Relaxed structures from a DFT study of W on In's site in In2O3 (Ia-3)

They can include metastable forms and reference structures, such as a clean host or a free molecule. Learned potentials proposed many of the starting structures, and made any amorphous part.

A periodic cell (In63O96W, charge +3), relaxed in HSE06:
160
Lattice="-10.1395 0 10.1395 -10.1395 0 -10.1395 0 -10.1395 -10.1395" pbc="T T T"
O -8.964 -9.026 -16.77
O -11.726 -8.94 -16.335
In -10.129 -7.599 -15.54
In -7.599 -9.805 -15.208
O -13.631 -8.94 -14.073
O -9.023 -8.582 -14.011
O -11.256 -6.639 -14.012
O -6.265 -9.037 -13.617
In -14.871 -10.136 -12.682
In -9.792 -10.133 -12.673
In -12.666 -7.598 -12.652
In -7.616 -7.593 -12.692
In -10.485 -5.069 -12.674
O -11.33 -9.029 -11.7
O -8.95 -6.183 -11.711
O -14.104 -8.579 -11.339
O -6.202 -6.629 -11.339
O -11.705 -6.264 -11.252
O -11.256 -3.499 -11.336
O -8.565 -8.914 -11.236
O -3.94 -8.599 -11.24
In -10.159 -7.596 -10.489
In -2.473 -9.833 -10.204
In -7.631 -5.393 -10.161
In -12.673 -4.734 -10.152
In -12.672 -9.805 -10.139
In -15.21 -7.605 -9.798
In -5.09 -7.552 -9.832
In -10.129 -2.539 -9.808
O -16.771 -8.941 -9.019
O -1.203 -8.58 -8.956
O -9.038 -6.626 -8.96
O -3.522 -6.326 -9.007
O -13.65 -6.246 -9.021
O -8.576 -3.874 -9.019
O -11.726 -1.198 -9.013
O -6.57 -9.026 -8.945
O -11.238 -8.58 -8.934
O -14.124 -3.468 -8.943
O -14.002 -9.018 -8.573
O -16.415 -6.18 -8.574
O -6.278 -6.232 -8.566
O -11.337 -3.964 -8.591
O -8.964 -1.113 -8.578
O -4.02 -9.183 -8.441
In -7.665 -7.584 -7.655
In -17.744 -7.614 -7.601
In -12.668 -7.596 -7.606
In -2.502 -7.562 -7.58
In -14.882 -5.069 -7.616
In -9.799 -5.058 -7.6
In -4.743 -5.069 -7.593
In -12.642 -2.576 -7.629
In -7.605 -2.524 -7.607
In -10.493 0.001 -7.604
O -14.159 -0.954 -6.769
O -8.865 -9.03 -6.639
O -11.33 -6.171 -6.63
O -1.198 -6.174 -6.618
O -6.275 -3.958 -6.635
O -16.417 -3.906 -6.643
O -5.963 -8.797 -6.457
O -16.324 -8.576 -6.253
O -3.985 -6.67 -6.266
O -14.092 -6.602 -6.259
O -9.041 -3.496 -6.266
O -11.342 -1.558 -6.253
O -11.671 -8.937 -6.179
O -18.715 -6.264 -6.19
O -8.552 -6.282 -6.192
O -3.511 -3.892 -6.187
O -13.661 -3.812 -6.202
O -6.631 -1.197 -6.19
In -10.143 -7.588 -5.401
In -15.23 -2.586 -5.377
In -5.071 -2.533 -5.41
In -12.678 -5.403 -5.069
In -2.534 -5.405 -5.057
In -7.605 -4.718 -5.07
In -7.65 -9.832 -5.043
In -17.77 -4.745 -5.048
In -12.612 -0.305 -5.004
In -15.206 -7.607 -4.725
In -5.02 -7.588 -4.688
In -10.141 -2.54 -4.723
O -16.77 -6.265 -3.956
O -6.621 -6.284 -3.99
O -11.717 -3.868 -3.966
O -1.566 -3.875 -3.957
O -14.079 -1.539 -3.969
O -13.642 -8.941 -3.923
O -9.025 -8.582 -3.883
O -11.254 -6.626 -3.869
O -16.342 -3.509 -3.87
O -6.187 -3.504 -3.857
O -3.965 -1.559 -3.869
O -8.567 -1.2 -3.94
O -6.256 -9.02 -3.624
O -14.017 -6.186 -3.498
O -3.863 -6.176 -3.494
O -19.09 -3.955 -3.498
O -8.944 -3.959 -3.503
O -11.32 -1.123 -3.489
In -2.527 -2.541 -2.557
In -12.673 -7.593 -2.532
In -7.61 -7.594 -2.548
In -15.551 -5.069 -2.535
In -10.484 -5.069 -2.535
In -5.413 -5.069 -2.535
In -17.756 -2.545 -2.516
In -12.673 -2.545 -2.538
In -7.611 -2.545 -2.521
In -4.731 -0.002 -2.527
O -11.32 -9.015 -1.581
O -8.943 -6.179 -1.565
O -14.016 -3.952 -1.572
O -3.863 -3.963 -1.575
O -16.404 -1.101 -1.593
O -6.256 -1.118 -1.446
O -6.187 -6.634 -1.213
O -11.254 -3.512 -1.201
O -19.162 -1.556 -1.197
O -9.024 -1.557 -1.186
O -8.567 -8.938 -1.129
O -11.716 -6.27 -1.104
O -16.77 -3.873 -1.114
O -6.621 -3.854 -1.08
O -13.642 -1.197 -1.146
O -3.491 -1.199 -1.135
In -5.02 -2.551 -0.381
In -10.141 -7.598 -0.346
In -15.206 -2.531 -0.345
In -7.605 -5.42 0
In -12.678 -4.735 0
In -17.738 -0.333 -0.001
In -7.65 -0.306 -0.027
In -10.143 -2.55 0.332
O -8.553 -3.856 1.123
O -11.671 -1.201 1.11
O -9.041 -6.642 1.197
O -14.092 -3.536 1.19
O -16.324 -1.562 1.183
O -5.963 -1.341 1.388
O -11.33 -3.968 1.561
O -8.864 -1.108 1.57
In -9.799 -5.08 2.531
In -12.668 -2.543 2.537
In -15.543 0.001 2.535
In -10.473 0.001 2.535
W -5.37 0.001 2.535
In -7.665 -2.554 2.585
O -14.001 -1.12 3.504
O -9.038 -3.512 3.891
O -11.237 -1.559 3.864
O -6.569 -1.112 3.876
In -12.672 -0.333 5.069
In -10.159 -2.542 5.42
O -8.566 -1.224 6.167
O -11.331 -1.109 6.63
In -9.792 -0.005 7.604

A periodic cell (In63O96W, charge +3), relaxed in DD-r2SCAN (23.2% exact exchange):
160
Lattice="-10.079 0 10.079 -10.079 0 -10.079 0 -10.079 -10.079" pbc="T T T"
O -8.91 -8.975 -16.67
O -11.658 -8.885 -16.236
In -10.072 -7.554 -15.447
In -7.556 -9.747 -15.117
O -13.553 -8.884 -13.995
O -8.974 -8.53 -13.925
O -11.189 -6.601 -13.926
O -6.232 -8.986 -13.535
In -14.785 -10.075 -12.606
In -9.736 -10.072 -12.596
In -12.594 -7.553 -12.578
In -7.573 -7.547 -12.617
In -10.426 -5.039 -12.598
O -11.266 -8.977 -11.63
O -8.897 -6.143 -11.641
O -14.025 -8.527 -11.274
O -6.164 -6.592 -11.273
O -11.189 -3.478 -11.27
O -8.513 -8.858 -11.163
O -3.921 -8.549 -11.177
O -11.639 -6.228 -11.182
In -10.1 -7.55 -10.425
In -2.462 -9.775 -10.14
In -12.598 -9.747 -10.078
In -7.585 -5.361 -10.098
In -12.6 -4.706 -10.09
In -5.058 -7.507 -9.774
In -15.121 -7.56 -9.74
In -10.072 -2.525 -9.75
O -16.673 -8.886 -8.968
O -3.5 -6.287 -8.958
O -13.57 -6.213 -8.969
O -8.526 -3.85 -8.967
O -11.658 -1.194 -8.96
O -6.525 -8.976 -8.889
O -11.169 -8.528 -8.878
O -1.193 -8.53 -8.901
O -8.986 -6.589 -8.903
O -14.044 -3.449 -8.884
O -13.918 -8.968 -8.521
O -6.242 -6.195 -8.514
O -16.321 -6.139 -8.522
O -11.273 -3.944 -8.538
O -8.91 -1.104 -8.526
O -3.989 -9.125 -8.39
In -17.64 -7.569 -7.556
In -12.594 -7.552 -7.56
In -7.616 -7.537 -7.602
In -14.795 -5.041 -7.569
In -9.743 -5.028 -7.555
In -12.569 -2.56 -7.581
In -7.561 -2.51 -7.561
In -10.431 0 -7.559
In -2.49 -7.519 -7.536
In -4.716 -5.038 -7.549
O -14.067 -0.952 -6.728
O -8.811 -8.98 -6.6
O -11.266 -6.132 -6.591
O -1.194 -6.135 -6.579
O -16.32 -3.884 -6.603
O -6.242 -3.939 -6.596
O -5.931 -8.736 -6.414
O -16.226 -8.525 -6.218
O -14.012 -6.565 -6.223
O -3.965 -6.63 -6.233
O -8.503 -6.246 -6.15
O -13.579 -3.791 -6.159
O -8.992 -3.475 -6.23
O -11.272 -1.549 -6.216
O -11.603 -8.884 -6.14
O -18.604 -6.229 -6.15
O -3.491 -3.866 -6.148
O -6.594 -1.193 -6.149
In -10.085 -7.543 -5.368
In -5.042 -2.519 -5.378
In -15.137 -2.571 -5.343
In -7.606 -9.771 -5.012
In -12.604 -5.371 -5.038
In -2.521 -5.373 -5.027
In -17.664 -4.717 -5.019
In -7.562 -4.69 -5.038
In -12.541 -0.303 -4.978
In -15.117 -7.563 -4.697
In -4.996 -7.543 -4.664
In -10.082 -2.524 -4.695
O -6.585 -6.249 -3.969
O -13.562 -8.888 -3.903
O -8.976 -8.531 -3.857
O -16.671 -6.229 -3.935
O -1.56 -3.851 -3.936
O -11.648 -3.843 -3.944
O -13.999 -1.529 -3.94
O -8.518 -1.194 -3.918
O -11.186 -6.587 -3.844
O -16.243 -3.487 -3.845
O -6.149 -3.483 -3.832
O -3.946 -1.552 -3.843
O -6.223 -8.97 -3.598
O -13.932 -6.148 -3.475
O -3.841 -6.137 -3.475
O -18.976 -3.935 -3.477
O -8.89 -3.938 -3.481
O -11.257 -1.113 -3.467
In -7.566 -7.55 -2.532
In -12.599 -7.55 -2.516
In -15.459 -5.039 -2.519
In -10.424 -5.039 -2.519
In -5.382 -5.039 -2.519
In -17.652 -2.531 -2.501
In -12.599 -2.529 -2.522
In -7.566 -2.529 -2.506
In -2.515 -2.526 -2.54
In -4.706 -0.004 -2.511
O -11.257 -8.966 -1.572
O -8.89 -6.141 -1.557
O -13.932 -3.931 -1.563
O -3.841 -3.942 -1.564
O -16.311 -1.093 -1.583
O -6.223 -1.108 -1.44
O -6.149 -6.596 -1.207
O -11.186 -3.491 -1.195
O -19.053 -1.548 -1.193
O -8.976 -1.547 -1.181
O -8.517 -8.884 -1.12
O -11.648 -6.235 -1.095
O -16.671 -3.849 -1.104
O -6.585 -3.829 -1.07
O -13.562 -1.191 -1.135
O -3.474 -1.195 -1.122
In -4.995 -2.536 -0.375
In -10.082 -7.555 -0.344
In -15.117 -2.516 -0.342
In -7.562 -5.388 0
In -12.604 -4.707 0
In -17.635 -0.332 0
In -7.606 -0.308 -0.027
In -10.085 -2.535 0.33
O -8.504 -3.833 1.112
O -11.603 -1.195 1.101
O -8.992 -6.604 1.192
O -14.012 -3.513 1.185
O -16.226 -1.554 1.179
O -5.931 -1.343 1.376
O -11.266 -3.946 1.552
O -8.81 -1.099 1.562
In -9.743 -5.05 2.516
In -12.594 -2.527 2.521
In -15.451 0 2.52
In -10.41 0 2.52
W -5.343 0 2.52
In -7.616 -2.542 2.564
O -13.918 -1.111 3.483
O -11.168 -1.551 3.839
O -8.985 -3.49 3.864
O -6.525 -1.102 3.851
In -12.598 -0.332 5.039
In -10.1 -2.528 5.386
O -8.513 -1.221 6.125
O -11.266 -1.102 6.591
In -9.737 -0.006 7.558

A periodic cell (In63O96W, charge +3), relaxed in r2SCAN:
160
Lattice="-10.1569 0 10.1569 -10.1569 0 -10.1569 0 -10.1569 -10.1569" pbc="T T T"
O -8.98 -9.042 -16.8
O -11.75 -8.955 -16.364
In -10.15 -7.612 -15.568
In -7.614 -9.822 -15.234
O -13.657 -8.955 -14.102
O -9.042 -8.595 -14.035
O -11.278 -6.653 -14.036
O -6.28 -9.053 -13.639
In -14.899 -10.153 -12.704
In -9.811 -10.15 -12.694
In -12.692 -7.611 -12.676
In -7.632 -7.606 -12.714
In -10.507 -5.078 -12.696
O -11.353 -9.045 -11.721
O -8.967 -6.192 -11.732
O -14.132 -8.593 -11.36
O -6.214 -6.643 -11.359
O -11.277 -3.503 -11.356
O -8.579 -8.927 -11.253
O -3.95 -8.613 -11.262
O -11.73 -6.275 -11.27
In -10.178 -7.609 -10.506
In -12.696 -9.822 -10.156
In -2.482 -9.849 -10.216
In -7.645 -5.404 -10.176
In -12.697 -4.741 -10.168
In -15.238 -7.618 -9.815
In -5.099 -7.567 -9.848
In -10.15 -2.544 -9.824
O -16.804 -8.956 -9.036
O -6.58 -9.046 -8.958
O -1.201 -8.594 -8.972
O -9.054 -6.641 -8.973
O -13.674 -6.259 -9.037
O -3.527 -6.334 -9.026
O -8.591 -3.881 -9.035
O -14.151 -3.475 -8.954
O -11.75 -1.201 -9.027
O -11.257 -8.593 -8.949
O -14.027 -9.036 -8.586
O -16.445 -6.189 -8.587
O -6.289 -6.243 -8.579
O -11.359 -3.972 -8.602
O -8.98 -1.114 -8.591
O -4.018 -9.194 -8.457
In -7.674 -7.599 -7.662
In -17.777 -7.627 -7.614
In -12.691 -7.61 -7.618
In -2.511 -7.578 -7.596
In -14.908 -5.08 -7.627
In -9.817 -5.068 -7.613
In -4.751 -5.077 -7.607
In -12.668 -2.578 -7.638
In -7.62 -2.529 -7.62
In -10.511 0 -7.617
O -14.175 -0.962 -6.778
O -8.883 -9.047 -6.651
O -16.446 -3.914 -6.656
O -11.352 -6.181 -6.642
O -1.202 -6.184 -6.632
O -6.288 -3.967 -6.648
O -5.973 -8.803 -6.463
O -16.353 -8.59 -6.265
O -3.994 -6.682 -6.28
O -14.119 -6.618 -6.27
O -9.059 -3.501 -6.277
O -11.358 -1.563 -6.263
O -11.695 -8.953 -6.189
O -18.747 -6.275 -6.199
O -8.566 -6.293 -6.2
O -3.516 -3.897 -6.197
O -13.684 -3.822 -6.208
O -6.646 -1.2 -6.198
In -10.162 -7.602 -5.411
In -15.256 -2.59 -5.386
In -5.081 -2.538 -5.42
In -7.664 -9.848 -5.052
In -12.701 -5.414 -5.077
In -2.54 -5.416 -5.067
In -17.802 -4.752 -5.058
In -7.62 -4.726 -5.077
In -12.639 -0.307 -5.018
In -15.234 -7.621 -4.732
In -5.035 -7.602 -4.701
In -10.16 -2.544 -4.73
O -16.802 -6.276 -3.964
O -6.637 -6.296 -3.998
O -11.739 -3.875 -3.973
O -1.573 -3.882 -3.965
O -14.107 -1.543 -3.972
O -13.666 -8.957 -3.93
O -9.043 -8.597 -3.889
O -11.274 -6.64 -3.874
O -16.371 -3.513 -3.875
O -6.198 -3.509 -3.863
O -3.975 -1.564 -3.874
O -8.582 -1.202 -3.947
O -6.27 -9.039 -3.626
O -14.042 -6.196 -3.501
O -3.872 -6.186 -3.501
O -19.125 -3.964 -3.502
O -8.96 -3.966 -3.506
O -11.344 -1.123 -3.493
In -7.624 -7.609 -2.553
In -2.535 -2.545 -2.559
In -12.697 -7.607 -2.535
In -15.58 -5.078 -2.539
In -10.504 -5.078 -2.539
In -5.424 -5.078 -2.539
In -17.789 -2.551 -2.52
In -12.697 -2.549 -2.543
In -7.624 -2.548 -2.525
In -4.742 -0.003 -2.53
O -11.343 -9.033 -1.584
O -8.96 -6.19 -1.571
O -14.041 -3.96 -1.576
O -3.872 -3.97 -1.577
O -16.436 -1.103 -1.596
O -6.27 -1.118 -1.452
O -6.198 -6.648 -1.215
O -11.274 -3.516 -1.203
O -19.199 -1.561 -1.199
O -9.043 -1.56 -1.188
O -8.582 -8.955 -1.13
O -11.738 -6.281 -1.105
O -16.801 -3.88 -1.113
O -6.636 -3.861 -1.08
O -13.666 -1.199 -1.147
O -3.5 -1.202 -1.132
In -5.034 -2.554 -0.376
In -10.16 -7.613 -0.347
In -15.234 -2.535 -0.345
In -7.62 -5.43 0
In -12.701 -4.743 0
In -17.771 -0.335 0
In -7.664 -0.309 -0.025
In -10.162 -2.555 0.334
O -8.567 -3.863 1.123
O -11.695 -1.203 1.111
O -9.059 -6.655 1.2
O -14.119 -3.539 1.193
O -16.353 -1.567 1.187
O -5.972 -1.353 1.386
O -11.352 -3.975 1.565
O -8.883 -1.109 1.574
In -9.817 -5.089 2.536
In -12.691 -2.546 2.541
In -15.571 0 2.54
In -10.492 0 2.54
W -5.381 0 2.54
In -7.674 -2.558 2.585
O -14.027 -1.121 3.509
O -9.054 -3.516 3.896
O -11.257 -1.564 3.871
O -6.579 -1.111 3.88
In -12.696 -0.335 5.079
In -10.178 -2.548 5.429
O -8.58 -1.229 6.176
O -11.353 -1.112 6.644
In -9.812 -0.007 7.617
